Relaxed structures from a DFT study of interstitial H in amorphous In-Ga-Zn oxide (In:Ga:Zn = 1:4:1)

They can include metastable forms and reference structures, such as a clean host or a free molecule. Learned potentials proposed many of the starting structures, and made any amorphous part.

A periodic cell (Ga48HIn12O102Zn12, charge +1), relaxed in r2SCAN:
175
Lattice="12.8 0 0 0 12.8 0 0 0 12.8" pbc="T T T"
O 8.54 12.795 0.006
O 4.736 4.478 0.112
O 7.445 4.605 0.15
O 5.512 12.738 0.222
O 0.017 3.957 0.303
Zn 11.934 5.73 0.257
O 8.525 9.847 0.346
O 11.113 10.763 0.293
Ga 5.568 1.748 0.453
O 11.829 1.259 0.625
O 9.59 2.989 0.602
O 2.558 6.105 0.58
Ga 1.768 10.748 0.563
In 7.063 11.338 0.61
Zn 1.579 7.74 1.031
Ga 2.744 0.9 1.198
O 10.299 5.607 1.203
Zn 8.822 1.344 1.29
O 10.82 8.369 1.326
Ga 4.342 8.811 1.337
Zn 1.359 4.697 1.421
O 7.891 6.862 1.514
O 6.904 2.195 1.641
Ga 9.883 10.007 1.634
O 2.921 11.947 1.646
O 2.603 9.286 1.654
O 4.259 1.776 1.819
O 5.772 9.955 1.759
Ga 7.136 4.096 1.922
In 4.194 5.452 1.864
O 0.281 6.496 1.852
Ga 10.127 4.002 2.047
Ga 9.608 7.163 2.108
O 1.537 1.87 2.203
O 4.969 7.313 2.169
Ga 12.508 1.773 2.267
O 0.554 11.151 2.37
Zn 6.8 8.054 2.515
O 7.166 12.093 2.609
O 11.605 3.29 2.928
O 2.586 4.414 2.9
O 8.815 8.878 2.948
O 5.692 4.51 3.002
O 10.149 11.303 2.955
O 9.382 1.202 3.145
O 8.579 4.126 3.066
In 5.685 0.951 3.202
Ga 2.138 11.532 3.263
Ga 12.341 7.004 3.437
Ga 11.908 11.465 3.451
Ga 6.09 10.665 3.578
O 12.124 0.601 3.676
O 10.525 6.639 3.729
O 0.095 8.665 3.968
Ga 8.485 12.492 3.962
In 2.604 2.463 4.051
O 4.942 12.006 4.127
O 6.186 8.885 4.186
Zn 2.245 5.629 4.429
O 3.07 7.361 4.409
O 2.815 10.268 4.404
Ga 10.655 1.272 4.521
Zn 8.322 2.844 4.492
O 2.203 0.155 4.567
O 7.25 1.162 4.624
O 4.651 2.297 4.593
Zn 12.272 4.103 4.557
Ga 1.877 8.727 4.589
O 0.325 5.883 4.746
Ga 8.791 9.411 4.704
Ga 5.23 4.216 4.795
O 7.684 10.947 4.86
O 0.89 2.896 5.134
O 12.629 11.144 5.141
O 10.165 2.772 5.423
In 4.925 7.803 5.375
O 10.451 9.812 5.366
O 9.71 -0.001 5.53
O 3.432 4.421 5.486
O 5.859 5.923 5.539
Ga 9.908 6.698 5.481
O 8.444 7.798 5.678
O 6.767 3.546 5.76
Ga 12.172 9.268 5.752
In 3.741 11.614 5.846
Ga 0.869 12.514 5.835
O 9.115 5.147 6.095
In 6.017 1.584 6.319
O 1.098 8.661 6.307
O 11.37 7.402 6.38
O 5.282 10.272 6.407
Ga 7.286 5.208 6.483
O 11.953 4.417 6.594
Ga 12.704 6.15 6.818
Ga 6.978 11.057 6.839
O 12.777 0.875 6.891
Ga 0.245 2.722 6.897
Zn 10.289 11.033 6.902
O 4.361 0.468 7.001
O 1.93 11.493 7
Ga 10.091 3.739 7.051
O 7.29 0.049 7.165
Ga 9.029 0.681 7.193
Ga 2.869 4.65 7.222
O 1.764 6.139 7.244
O 3.825 8.18 7.165
O 8.522 10.069 7.245
Ga 8.057 8.326 7.463
Ga 2.1 7.955 7.697
O 11.954 9.996 7.711
O 8.73 2.428 7.788
O 6.326 7.852 7.757
O 1.731 3.332 7.887
Ga 5.104 9.275 8.085
O 10.206 12.503 8.178
O 11.627 2.568 8.325
O 4.369 4.863 8.261
O 7.324 5.32 8.319
Ga 0.877 10.694 8.286
O 5.779 2.296 8.431
H 4.863 4.022 8.372
O 10.154 4.809 8.628
O 9.209 7.497 8.612
O 6.336 10.607 8.618
Ga 4.437 0.96 8.749
O 12.585 7.007 8.653
In 11.074 8.394 8.794
Zn 5.689 6.312 8.861
In 11.884 0.573 9.042
O 1.724 9.229 9.014
Ga 7.468 2.301 9.252
Ga 8.788 5.814 9.347
O 0.576 12.013 9.511
O 2.969 1.627 9.637
Ga 11.409 3.917 9.571
Ga 1.535 3.154 9.752
O 4.558 8.769 9.784
O 0.269 4.58 9.933
Ga 6.762 11.744 9.948
O 7.793 0.621 9.982
O 5.034 12.616 10.056
Ga 0.542 6.381 10.229
O 2.294 6.908 10.386
O 8.474 11.056 10.483
O 7.719 3.518 10.601
O 0.415 1.908 10.675
O 5.549 5.769 10.712
O 10.474 9.012 10.719
Zn 1.591 0.112 10.92
O 2.75 3.919 10.939
In 2.697 8.974 10.893
O 10.94 0.2 11.015
O 10.715 3.303 11.13
Ga 9.139 12.694 11.074
Ga 3.668 2.386 11.213
O 9.09 5.758 11.158
O 7.424 8.174 11.198
Ga 5.722 8.866 11.209
Ga 8.785 9.474 11.333
O 5.468 2.435 11.536
O 5.998 10.697 11.534
Ga 6.16 4.249 11.617
In 3.609 5.793 11.585
O 12.301 6.908 11.627
O 3.006 10.908 11.745
Ga 4.483 11.954 11.716
Ga 9.074 3.982 11.891
Ga 12.132 2.58 12.11
O 3.031 0.949 12.178
O 4.353 8.264 12.32
In 11.804 8.87 12.325
Zn 7.885 6.663 12.427
O 1.067 9.157 12.403
O 0.791 12.128 12.517
Ga 11.796 12.348 12.575

A periodic cell (Ga48HIn12O102Zn12, charge +1), relaxed in HSE06:
175
Lattice="12.8 0 0 0 12.8 0 0 0 12.8" pbc="T T T"
O 4.731 4.488 0.115
O 7.437 4.603 0.15
O 5.498 12.723 0.214
O 0.022 3.967 0.313
Zn 11.936 5.742 0.27
O 11.114 10.769 0.285
O 8.526 9.879 0.353
Ga 5.556 1.726 0.455
O 11.847 1.263 0.614
O 9.578 2.995 0.597
O 2.573 6.112 0.58
Ga 1.782 10.747 0.55
In 7.056 11.346 0.62
Zn 1.586 7.746 1.019
Ga 2.737 0.899 1.196
O 10.306 5.611 1.221
Zn 8.796 1.355 1.286
O 10.811 8.378 1.312
Ga 4.351 8.812 1.327
Zn 1.369 4.721 1.421
O 7.903 6.881 1.504
O 6.883 2.191 1.638
O 2.615 9.292 1.635
Ga 9.888 10.013 1.633
O 2.902 11.951 1.646
O 4.258 1.752 1.822
O 5.777 9.953 1.763
Ga 7.124 4.083 1.916
In 4.202 5.455 1.859
O 0.29 6.512 1.861
Ga 10.119 4.002 2.04
Ga 9.612 7.173 2.109
O 1.534 1.864 2.213
O 4.966 7.313 2.158
Ga 12.504 1.772 2.264
O 0.549 11.146 2.385
Zn 6.8 8.059 2.515
O 7.142 12.102 2.613
O 11.591 3.28 2.926
O 2.6 4.417 2.897
O 5.69 4.515 3.002
O 8.818 8.878 2.954
O 10.159 11.287 2.961
O 9.355 1.192 3.143
O 8.569 4.111 3.051
In 5.662 0.946 3.212
Ga 2.129 11.537 3.264
Ga 12.347 6.998 3.449
Ga 11.909 11.465 3.461
Ga 6.08 10.661 3.581
O 12.102 0.604 3.666
O 10.528 6.654 3.729
In 2.596 2.465 4.044
O 0.1 8.654 3.985
Ga 8.45 12.502 3.97
O 4.936 12.003 4.133
O 6.157 8.884 4.19
Zn 2.244 5.628 4.426
O 3.06 7.368 4.415
O 2.807 10.279 4.407
Ga 10.632 1.266 4.504
Zn 8.314 2.844 4.488
O 2.194 0.151 4.569
O 7.221 1.169 4.62
O 4.63 2.307 4.589
Zn 12.279 4.085 4.56
Ga 1.878 8.739 4.592
O 0.323 5.865 4.743
Ga 8.803 9.42 4.702
Ga 5.224 4.218 4.792
O 7.677 10.941 4.848
O 0.906 2.895 5.143
O 12.617 11.148 5.155
O 10.159 2.763 5.421
In 4.915 7.782 5.357
O 10.458 9.798 5.379
O 9.687 0.007 5.519
O 3.439 4.446 5.496
O 5.867 5.924 5.537
Ga 9.914 6.707 5.478
O 8.456 7.807 5.681
O 6.756 3.546 5.758
Ga 12.176 9.256 5.759
In 3.74 11.617 5.846
Ga 0.873 12.505 5.842
O 9.119 5.153 6.089
In 6.01 1.586 6.319
O 1.111 8.682 6.311
O 11.389 7.388 6.366
O 5.275 10.295 6.427
Ga 7.291 5.204 6.475
O 11.958 4.4 6.604
Ga 12.697 6.136 6.838
Ga 6.973 11.063 6.842
O 12.796 0.874 6.896
Ga 0.259 2.713 6.905
Zn 10.292 11.02 6.908
O 4.364 0.472 6.997
Ga 10.088 3.739 7.039
O 1.935 11.488 7.003
O 7.289 0.054 7.146
Ga 9.027 0.678 7.185
Ga 2.867 4.662 7.224
O 3.851 8.167 7.155
O 8.515 10.072 7.228
O 1.756 6.15 7.258
Ga 8.069 8.33 7.462
Ga 2.123 7.966 7.676
O 11.957 9.977 7.73
O 8.74 2.421 7.788
O 6.349 7.855 7.789
O 1.731 3.349 7.895
Ga 5.123 9.272 8.083
O 10.217 12.507 8.156
O 11.654 2.55 8.343
O 4.373 4.855 8.252
O 7.345 5.328 8.306
Ga 0.885 10.685 8.287
O 5.789 2.285 8.425
H 4.855 4.014 8.368
O 10.158 4.785 8.624
O 9.234 7.502 8.601
O 6.353 10.607 8.619
Ga 4.444 0.957 8.745
O 12.556 6.991 8.67
In 11.084 8.399 8.828
Zn 5.704 6.292 8.863
In 11.881 0.559 9.033
O 1.735 9.218 9.007
Ga 7.474 2.289 9.247
Ga 8.81 5.819 9.328
O 0.573 12.016 9.496
O 2.982 1.631 9.63
Ga 11.415 3.902 9.571
Ga 1.533 3.163 9.756
O 4.557 8.797 9.781
O 0.264 4.583 9.943
Ga 6.774 11.741 9.946
O 7.805 0.611 9.969
O 5.043 12.613 10.049
Ga 0.537 6.384 10.24
O 2.287 6.909 10.417
O 8.483 11.056 10.486
O 7.704 3.489 10.612
O 0.429 1.92 10.689
O 5.535 5.751 10.712
O 10.474 9.01 10.736
Zn 1.578 0.12 10.921
O 2.756 3.917 10.932
In 2.704 8.971 10.889
O 10.938 0.192 11.009
O 10.724 3.31 11.137
O 9.073 5.738 11.139
Ga 9.138 12.691 11.081
Ga 3.66 2.38 11.209
O 7.426 8.188 11.213
Ga 5.726 8.876 11.2
Ga 8.786 9.484 11.349
O 6.012 10.702 11.53
O 5.45 2.437 11.556
Ga 6.152 4.242 11.625
In 3.603 5.779 11.585
O 12.304 6.922 11.638
O 3.013 10.904 11.735
Ga 4.494 11.936 11.697
Ga 9.064 3.969 11.877
Ga 12.146 2.595 12.114
O 3.015 0.963 12.183
O 4.362 8.285 12.311
In 11.809 8.882 12.332
Zn 7.888 6.656 12.42
O 1.068 9.163 12.395
O 0.79 12.116 12.512
Ga 11.801 12.35 12.567
O 8.515 0.006 12.798

A periodic cell (Ga48HIn12O102Zn12, charge +1), relaxed in r2SCAN:
175
Lattice="12.8 0 0 0 12.8 0 0 0 12.8" pbc="T T T"
O 8.539 12.793 0.016
O 4.714 4.488 0.111
O 7.432 4.609 0.156
O 5.5 12.735 0.227
O 0.034 3.975 0.296
Zn 11.926 5.736 0.258
O 8.52 9.847 0.348
O 11.11 10.776 0.293
Ga 5.556 1.743 0.462
O 11.832 1.27 0.626
O 9.579 2.993 0.606
O 2.546 6.114 0.606
Ga 1.763 10.764 0.562
In 7.061 11.34 0.617
Zn 1.564 7.755 1.036
Ga 2.735 0.925 1.204
O 10.29 5.614 1.202
Zn 8.812 1.349 1.296
O 10.815 8.379 1.33
Ga 4.336 8.806 1.334
Zn 1.342 4.713 1.454
O 7.882 6.867 1.516
O 6.895 2.196 1.647
O 2.602 9.296 1.649
Ga 9.878 10.017 1.634
O 2.913 11.968 1.64
O 4.256 1.785 1.833
O 5.764 9.953 1.755
Ga 7.127 4.097 1.928
In 4.185 5.445 1.881
O 0.267 6.508 1.852
Ga 10.115 4.011 2.048
Ga 9.598 7.173 2.106
O 1.528 1.887 2.215
O 4.965 7.31 2.164
Ga 12.501 1.784 2.271
O 0.551 11.165 2.363
Zn 6.792 8.063 2.514
O 7.155 12.098 2.613
O 11.599 3.303 2.921
O 2.577 4.42 2.919
O 8.803 8.888 2.946
O 5.688 4.514 3.017
O 10.143 11.313 2.951
O 8.571 4.131 3.07
In 5.674 0.961 3.218
O 9.369 1.21 3.153
Ga 2.135 11.55 3.258
Ga 12.324 7.013 3.436
Ga 11.902 11.474 3.443
Ga 6.077 10.669 3.577
O 12.115 0.61 3.676
O 10.507 6.648 3.727
O 0.084 8.674 3.959
Ga 8.47 12.499 3.968
In 2.593 2.467 4.063
O 4.925 12.009 4.119
O 6.171 8.889 4.184
Zn 2.223 5.644 4.439
O 3.056 7.373 4.406
O 2.806 10.281 4.396
Ga 10.647 1.273 4.527
Zn 8.315 2.846 4.494
O 2.193 0.169 4.565
O 7.237 1.164 4.635
O 4.638 2.311 4.61
Zn 12.251 4.106 4.56
Ga 1.866 8.743 4.579
O 0.298 5.886 4.737
Ga 8.782 9.417 4.702
Ga 5.222 4.218 4.811
O 7.674 10.95 4.859
O 0.881 2.912 5.139
O 12.619 11.154 5.133
O 10.163 2.78 5.424
In 4.915 7.807 5.376
O 10.442 9.821 5.358
O 9.703 0.002 5.534
O 3.429 4.452 5.501
Ga 9.891 6.706 5.478
O 5.839 5.922 5.572
O 8.429 7.805 5.675
Ga 12.162 9.281 5.743
O 6.77 3.549 5.759
In 3.733 11.617 5.844
Ga 0.859 12.523 5.83
O 9.107 5.154 6.101
In 6.013 1.592 6.344
O 1.088 8.701 6.297
O 11.351 7.417 6.377
O 5.28 10.287 6.407
Ga 7.278 5.202 6.497
O 11.936 4.419 6.601
Ga 12.664 6.157 6.826
Ga 6.977 11.061 6.839
O 12.757 0.881 6.88
Ga 0.235 2.726 6.899
Zn 10.281 11.04 6.897
O 4.35 0.463 6.996
O 1.919 11.505 6.997
Ga 10.078 3.747 7.055
O 7.295 0.045 7.165
Ga 9.026 0.685 7.199
Ga 2.827 4.689 7.209
O 1.713 6.173 7.207
O 3.808 8.216 7.151
O 8.522 10.072 7.244
Ga 8.05 8.331 7.462
Ga 2.086 7.974 7.675
O 11.941 10.007 7.709
O 8.738 2.433 7.796
O 6.315 7.87 7.752
O 1.726 3.343 7.879
Ga 5.094 9.292 8.083
O 10.203 12.505 8.181
O 11.648 2.573 8.347
O 4.224 5.049 8.333
O 7.326 5.339 8.326
Ga 0.865 10.705 8.28
O 5.807 2.222 8.44
O 10.154 4.811 8.637
O 9.201 7.506 8.615
O 6.341 10.608 8.621
Ga 4.44 0.944 8.748
O 12.55 7.002 8.666
Zn 5.696 6.333 8.849
In 11.061 8.412 8.798
In 11.878 0.573 9.04
O 1.701 9.231 9.006
H 4.092 4.555 9.158
Ga 7.467 2.296 9.262
Ga 8.79 5.822 9.354
O 0.573 12.022 9.511
O 2.955 1.586 9.639
Ga 11.417 3.929 9.58
Ga 1.539 3.162 9.74
O 4.543 8.792 9.782
Ga 6.772 11.75 9.944
O 7.806 0.619 9.993
O 0.282 4.589 9.953
O 5.037 12.604 10.064
Ga 0.532 6.397 10.237
O 2.277 6.93 10.418
O 8.476 11.056 10.488
O 7.719 3.52 10.607
O 0.439 1.935 10.693
O 2.903 3.977 10.738
O 5.537 5.755 10.698
O 10.465 9.017 10.724
Zn 1.602 0.141 10.91
In 2.677 8.994 10.884
O 10.943 0.212 11.018
O 10.723 3.319 11.141
Ga 9.145 12.691 11.086
Ga 3.683 2.392 11.186
O 9.087 5.762 11.164
O 7.414 8.169 11.196
Ga 5.714 8.865 11.203
Ga 8.774 9.471 11.336
O 5.476 2.434 11.548
O 6.005 10.688 11.543
Ga 6.153 4.248 11.621
In 3.623 5.864 11.627
O 12.288 6.92 11.634
Ga 4.499 11.932 11.716
O 3.008 10.914 11.751
Ga 9.07 3.984 11.893
Ga 12.14 2.594 12.117
O 3.005 1.016 12.193
O 4.346 8.242 12.312
In 11.797 8.882 12.328
Zn 7.88 6.662 12.431
O 1.059 9.173 12.406
O 0.796 12.14 12.502
Ga 11.803 12.358 12.574

A periodic cell (Ga48HIn12O102Zn12, charge +1), relaxed in HSE06:
175
Lattice="12.8 0 0 0 12.8 0 0 0 12.8" pbc="T T T"
O 8.514 0.004 0.007
O 4.705 4.497 0.112
O 7.423 4.607 0.156
O 5.484 12.719 0.215
O 0.038 3.987 0.311
Zn 11.928 5.75 0.272
O 11.114 10.785 0.284
O 8.522 9.88 0.354
Ga 5.543 1.72 0.462
Ga 1.78 10.766 0.548
O 11.853 1.274 0.614
O 9.567 2.999 0.601
O 2.563 6.124 0.607
In 7.054 11.348 0.626
Zn 1.571 7.764 1.024
Ga 2.727 0.928 1.203
O 10.297 5.619 1.221
Zn 8.786 1.359 1.292
O 10.806 8.389 1.315
Ga 4.346 8.806 1.323
Zn 1.353 4.74 1.455
O 7.896 6.888 1.504
O 6.874 2.191 1.642
O 2.617 9.305 1.627
Ga 9.883 10.023 1.632
O 2.894 11.976 1.639
O 4.255 1.762 1.837
O 5.77 9.951 1.758
Ga 7.115 4.082 1.921
In 4.194 5.447 1.877
O 0.277 6.525 1.861
Ga 10.107 4.011 2.041
Ga 9.602 7.184 2.106
O 1.524 1.882 2.229
O 4.963 7.308 2.154
Ga 12.496 1.783 2.269
O 0.548 11.16 2.376
Zn 6.794 8.066 2.514
O 7.13 12.106 2.616
O 11.583 3.292 2.921
O 2.592 4.423 2.919
O 5.686 4.517 3.016
O 8.805 8.887 2.952
O 10.155 11.297 2.956
O 8.56 4.115 3.054
In 5.649 0.956 3.229
O 9.341 1.199 3.151
Ga 2.127 11.555 3.257
Ga 12.33 7.006 3.449
Ga 11.904 11.475 3.45
Ga 6.067 10.665 3.579
O 12.093 0.613 3.665
O 10.511 6.664 3.727
O 0.09 8.662 3.976
Ga 8.434 12.509 3.978
In 2.584 2.466 4.058
O 4.92 12.005 4.125
O 6.14 8.888 4.188
Zn 2.221 5.642 4.439
O 3.045 7.379 4.411
O 2.799 10.292 4.397
Ga 10.623 1.268 4.508
Zn 8.305 2.845 4.49
O 2.183 0.166 4.565
O 7.208 1.172 4.631
O 4.616 2.321 4.606
Zn 12.258 4.087 4.564
Ga 1.867 8.755 4.582
O 0.295 5.865 4.733
Ga 8.793 9.425 4.7
Ga 5.216 4.219 4.808
O 7.666 10.943 4.847
O 12.608 11.157 5.145
O 0.898 2.913 5.151
O 10.156 2.771 5.42
In 4.902 7.785 5.357
O 10.449 9.805 5.369
O 9.68 0.009 5.521
O 3.439 4.479 5.517
Ga 9.897 6.716 5.474
O 5.847 5.923 5.567
O 8.44 7.812 5.677
Ga 12.166 9.27 5.749
O 6.758 3.549 5.76
In 3.731 11.622 5.845
Ga 0.862 12.513 5.834
O 9.11 5.161 6.095
In 6.007 1.593 6.344
O 1.102 8.723 6.301
O 11.37 7.401 6.364
O 5.271 10.307 6.429
Ga 7.281 5.2 6.487
O 11.939 4.401 6.614
Ga 12.655 6.143 6.849
Ga 6.972 11.062 6.839
O 12.771 0.879 6.88
Ga 0.248 2.716 6.909
Zn 10.283 11.025 6.9
O 4.352 0.468 6.992
Ga 10.072 3.748 7.04
O 1.923 11.501 6.998
O 7.295 0.046 7.145
O 3.834 8.196 7.143
Ga 9.024 0.68 7.189
Ga 2.823 4.701 7.215
O 1.702 6.184 7.219
O 8.514 10.071 7.223
Ga 8.06 8.332 7.462
Ga 2.108 7.984 7.655
O 11.944 9.989 7.728
O 8.75 2.424 7.794
O 6.337 7.867 7.785
O 1.726 3.357 7.888
Ga 5.113 9.284 8.08
O 10.211 12.506 8.156
O 7.343 5.34 8.313
Ga 0.873 10.697 8.28
O 5.821 2.207 8.432
O 11.683 2.552 8.37
O 4.205 5.049 8.354
O 10.156 4.784 8.634
O 9.225 7.507 8.603
O 6.361 10.601 8.621
Ga 4.447 0.941 8.745
O 12.522 6.987 8.685
Zn 5.706 6.303 8.85
In 11.069 8.416 8.83
In 11.872 0.555 9.028
O 1.715 9.223 8.998
H 4.044 4.575 9.183
Ga 7.476 2.284 9.257
Ga 8.809 5.824 9.334
O 0.572 12.028 9.495
O 2.97 1.588 9.637
Ga 11.422 3.912 9.581
Ga 1.535 3.176 9.744
O 4.542 8.822 9.781
Ga 6.789 11.745 9.937
O 7.821 0.608 9.979
O 0.276 4.595 9.962
O 5.051 12.598 10.053
Ga 0.528 6.401 10.25
O 2.272 6.933 10.448
O 8.489 11.056 10.49
O 7.705 3.491 10.617
O 0.459 1.954 10.713
O 2.912 3.983 10.724
O 5.531 5.745 10.707
O 10.466 9.014 10.741
Zn 1.593 0.159 10.908
In 2.684 8.992 10.879
O 10.943 0.204 11.01
O 10.733 3.326 11.149
O 9.071 5.741 11.146
Ga 9.146 12.688 11.093
Ga 3.676 2.396 11.182
O 7.42 8.182 11.21
Ga 5.721 8.87 11.193
Ga 8.776 9.481 11.352
O 6.024 10.688 11.537
O 5.458 2.437 11.566
Ga 6.145 4.241 11.629
In 3.623 5.859 11.629
O 12.295 6.936 11.648
O 3.019 10.91 11.739
Ga 4.518 11.907 11.69
Ga 9.061 3.97 11.878
Ga 12.157 2.612 12.123
O 2.981 1.05 12.202
O 4.357 8.257 12.303
In 11.803 8.895 12.334
Zn 7.883 6.654 12.423
O 1.061 9.181 12.396
O 0.799 12.129 12.491
Ga 11.812 12.361 12.563

A periodic cell (Ga48HIn12O102Zn12, charge +1), relaxed in r2SCAN:
175
Lattice="12.8 0 0 0 12.8 0 0 0 12.8" pbc="T T T"
O 7.452 4.586 0.178
O 5.449 0.12 0.295
O 0.028 3.961 0.29
Zn 11.951 5.723 0.258
O 2.69 5.986 0.338
O 4.862 3.937 0.355
O 8.461 9.907 0.368
O 11.094 10.768 0.354
Ga 5.325 2.025 0.551
O 9.593 2.995 0.581
Ga 1.704 10.723 0.568
In 6.972 11.415 0.636
O 11.781 1.28 0.653
Zn 1.702 7.647 0.866
Zn 8.578 1.451 1.142
Ga 2.66 0.85 1.186
O 10.292 5.607 1.164
Zn 1.44 4.676 1.339
O 10.796 8.378 1.33
Ga 4.314 8.85 1.345
O 7.874 6.85 1.492
Ga 9.818 10.003 1.643
O 2.901 11.891 1.594
O 6.8 2.225 1.706
In 4.233 5.399 1.739
O 2.547 9.241 1.66
O 0.369 6.495 1.775
O 5.724 9.994 1.782
O 4.094 1.705 2.026
Ga 10.116 4.017 2.031
Ga 7.111 4.125 1.97
O 4.961 7.286 2.035
Ga 9.593 7.149 2.074
O 1.465 1.867 2.159
Ga 12.455 1.836 2.287
O 0.536 11.163 2.368
Zn 6.765 8.01 2.502
O 7.178 12.068 2.649
H 10.238 0.836 2.828
O 11.629 3.386 2.891
O 2.634 4.449 2.879
O 8.799 8.857 2.943
O 9.325 1.134 2.958
O 10.103 11.307 2.971
O 8.594 4.082 3.076
O 5.705 4.62 3.056
In 5.719 0.922 3.213
Ga 2.155 11.497 3.231
Ga 12.395 7.009 3.359
Ga 11.876 11.451 3.425
O 11.898 0.617 3.598
Ga 6.106 10.646 3.595
O 10.562 6.634 3.674
In 2.702 2.443 3.899
O 0.111 8.67 3.945
Ga 8.536 12.467 3.99
O 4.961 11.993 4.148
O 6.18 8.851 4.162
O 3.104 7.362 4.416
O 2.803 10.275 4.419
O 2.219 0.167 4.469
Zn 8.453 2.784 4.507
Zn 12.371 4.151 4.48
Zn 2.321 5.589 4.501
O 7.336 1.15 4.608
O 4.71 2.345 4.622
Ga 1.892 8.705 4.582
O 0.376 5.919 4.693
Ga 8.79 9.384 4.695
Ga 5.269 4.256 4.846
O 7.706 10.922 4.886
O 1.035 2.992 5.068
O 12.584 11.189 5.125
Ga 11.139 1.113 5.221
O 10.448 9.815 5.343
Ga 9.931 6.697 5.422
In 4.944 7.796 5.415
O 10.238 2.69 5.457
O 5.929 5.949 5.597
O 9.727 12.768 5.587
O 6.844 3.547 5.746
O 3.553 4.55 5.671
O 8.463 7.784 5.681
Ga 12.157 9.237 5.718
Ga 0.924 12.51 5.727
In 3.775 11.582 5.853
O 9.163 5.142 6.073
In 6.045 1.599 6.298
O 11.388 7.412 6.309
O 1.103 8.752 6.301
O 12.595 1.007 6.415
O 5.317 10.23 6.388
Ga 7.339 5.188 6.502
O 11.988 4.422 6.554
Ga 0.357 2.845 6.832
Ga 12.695 6.176 6.797
Ga 6.99 11.027 6.85
Zn 10.275 11.012 6.915
O 4.382 0.447 6.961
Ga 10.109 3.743 7.016
O 1.906 11.615 6.994
O 7.289 0.021 7.142
O 3.804 8.249 7.149
O 1.714 6.205 7.218
Ga 8.996 0.653 7.289
O 8.536 10.045 7.297
Ga 2.976 4.806 7.418
Ga 8.054 8.294 7.472
Ga 2.09 7.989 7.694
O 11.92 10.003 7.697
O 8.773 2.424 7.817
O 6.334 7.824 7.809
O 1.788 3.376 7.894
Ga 5.116 9.248 8.101
Ga 0.833 10.727 8.224
O 10.284 12.531 8.182
O 11.802 2.529 8.309
O 7.343 5.297 8.341
O 5.822 2.234 8.378
O 10.18 4.762 8.614
O 12.48 7.013 8.641
O 9.226 7.469 8.604
O 6.304 10.621 8.619
Ga 4.447 0.965 8.703
O 3.994 5.288 8.814
In 11.033 8.451 8.84
Zn 5.671 6.186 8.896
O 1.708 9.302 8.973
In 11.834 0.623 9.244
Ga 7.45 2.312 9.257
Ga 8.822 5.791 9.345
O 0.556 12.059 9.447
Ga 11.455 3.886 9.545
O 2.937 1.58 9.587
Ga 1.519 3.103 9.743
O 4.541 8.792 9.796
O 7.812 0.605 9.914
O 0.292 4.59 9.927
Ga 6.71 11.766 9.95
O 5.002 12.641 10.051
Ga 0.449 6.413 10.206
O 2.157 7.039 10.362
O 8.425 11.042 10.466
O 7.75 3.497 10.619
O 0.379 1.879 10.69
O 10.435 9.057 10.757
In 2.681 9.071 10.859
Zn 1.647 12.749 10.921
O 2.668 3.801 11.042
O 5.617 5.747 10.953
O 10.88 0.175 11.089
Ga 3.699 2.318 11.127
O 10.727 3.292 11.101
In 3.53 5.707 11.123
Ga 9.081 12.667 11.075
O 9.072 5.775 11.156
O 7.36 8.214 11.229
Ga 5.68 8.957 11.235
O 5.493 2.346 11.4
Ga 8.732 9.49 11.373
O 12.232 6.921 11.624
O 5.953 10.797 11.574
O 2.935 11.053 11.647
Ga 6.176 4.121 11.656
Ga 4.454 12.092 11.77
Ga 9.098 4.014 11.887
Ga 12.127 2.583 12.126
O 3.025 0.953 12.183
O 4.274 8.464 12.318
In 11.782 8.877 12.35
Zn 7.744 6.628 12.386
O 1.051 9.173 12.372
O 0.746 12.142 12.547
Ga 11.754 12.363 12.65
O 8.473 12.793 12.783
